Relaxed structures: P63mc ZnO(10-10) on I-42d SiO2(110)

3 cells of ZnO(10-10) on 2 of SiO2(110), with [0001] along [1-11]; the film is strained by +4.5% and −4.4% in the plane and −0.4% along its normal. The learned potential PET-MAD placed the film on the substrate, for up to three pairs of terminations. DFT then relaxed up to 6 Å on each side of the interface, with the rest of the substrate held and the rest of the film rigid, and the same atoms of each slab alone.

The strained slab of P63mc ZnO(10-10) alone (48 O and 48 Zn atoms), relaxed in r2SCAN+rVV10:
96
Lattice="5.025 0 0 -0.5495 10.0349 0 0 0 33.6" pbc="T T F"
O 4.88 2.173 6.652
O 4.696 5.518 6.652
O 4.513 8.863 6.652
Zn 3.044 2.216 6.938
Zn 2.861 5.561 6.938
Zn 2.678 8.905 6.938
Zn 0.465 0.533 7.413
Zn 0.281 3.878 7.412
Zn 0.098 7.223 7.412
O 2.436 0.498 7.523
O 2.251 3.843 7.522
O 2.069 7.188 7.523
Zn 2.993 0.527 9.45
O 4.962 0.495 9.39
O 4.778 3.84 9.39
Zn 2.809 3.873 9.449
Zn 2.627 7.217 9.449
O 4.596 7.185 9.39
Zn 0.362 2.196 10.263
O 2.349 2.169 10.285
Zn 0.179 5.54 10.263
O 2.166 5.514 10.285
Zn -0.004 8.885 10.263
O 1.983 8.859 10.285
Zn 2.892 2.197 12.169
O 4.872 2.165 12.175
Zn 2.709 5.542 12.169
O 4.689 5.51 12.175
Zn 2.526 8.887 12.169
O 4.506 8.855 12.175
Zn 0.471 0.523 13.066
O 2.451 0.494 13.061
O 2.268 3.839 13.061
Zn 0.288 3.868 13.066
Zn 0.105 7.213 13.066
O 2.085 7.184 13.061
Zn 2.984 0.524 14.957
O 4.964 0.493 14.962
O 4.781 3.838 14.962
Zn 2.801 3.869 14.957
Zn 2.618 7.214 14.957
O 4.598 7.183 14.962
O 2.359 2.167 15.848
O 2.176 5.512 15.848
O 1.993 8.857 15.848
Zn 0.38 2.195 15.853
Zn 0.196 5.54 15.853
Zn 0.013 8.885 15.853
Zn 2.892 2.197 17.744
O 4.872 2.165 17.75
Zn 2.709 5.542 17.744
O 4.689 5.51 17.75
Zn 2.526 8.887 17.744
O 4.506 8.855 17.75
Zn 0.471 0.523 18.641
O 2.451 0.494 18.635
O 2.268 3.839 18.635
Zn 0.288 3.868 18.641
Zn 0.105 7.213 18.641
O 2.085 7.184 18.635
Zn 2.984 0.524 20.531
O 4.964 0.493 20.537
O 4.781 3.838 20.537
Zn 2.801 3.869 20.531
Zn 2.618 7.214 20.531
O 4.598 7.183 20.537
Zn 0.38 2.195 21.428
O 2.359 2.167 21.423
Zn 0.196 5.54 21.428
O 2.176 5.512 21.423
Zn 0.013 8.885 21.428
O 1.993 8.857 21.423
Zn 2.873 2.194 23.335
O 4.859 2.162 23.313
Zn 2.69 5.539 23.335
O 4.675 5.507 23.313
Zn 2.507 8.884 23.335
O 4.492 8.852 23.313
Zn 0.48 0.521 24.149
Zn 0.297 3.866 24.149
Zn 0.114 7.211 24.149
O 2.447 0.491 24.208
O 2.264 3.836 24.208
O 2.081 7.181 24.208
O 4.947 0.485 26.076
O 4.764 3.83 26.076
O 4.581 7.175 26.076
Zn 2.977 0.524 26.186
Zn 2.793 3.869 26.186
Zn 2.61 7.214 26.186
Zn 0.532 2.204 26.66
Zn 0.349 5.549 26.66
Zn 0.166 8.894 26.66
O 2.366 2.164 26.948
O 2.183 5.509 26.948
O 2 8.854 26.948
